Relaxed crystal structures

Sb2SeS2 (P21/m), no spin, relaxed in HSE06+D3:
{"group": "P2_1/m", "cell": {"a": 6.765, "b": 7.741, "c": 9.479, "beta": 103.81}, "sites": [["Sb", "2e", 0.094, 0.25, 0.7903], ["Sb", "2e", 0.8905, 0.25, 0.2021], ["Sb", "4f", 0.4013, 0.0047, 0.2099], ["Se", "2a", 0, 0, 0], ["Se", "2e", 0.5075, 0.25, 0.013], ["S", "2e", 0.3032, 0.25, 0.3602], ["S", "2e", 0.7316, 0.25, 0.6392], ["S", "4f", 0.2165, 0.5004, 0.6424]]}
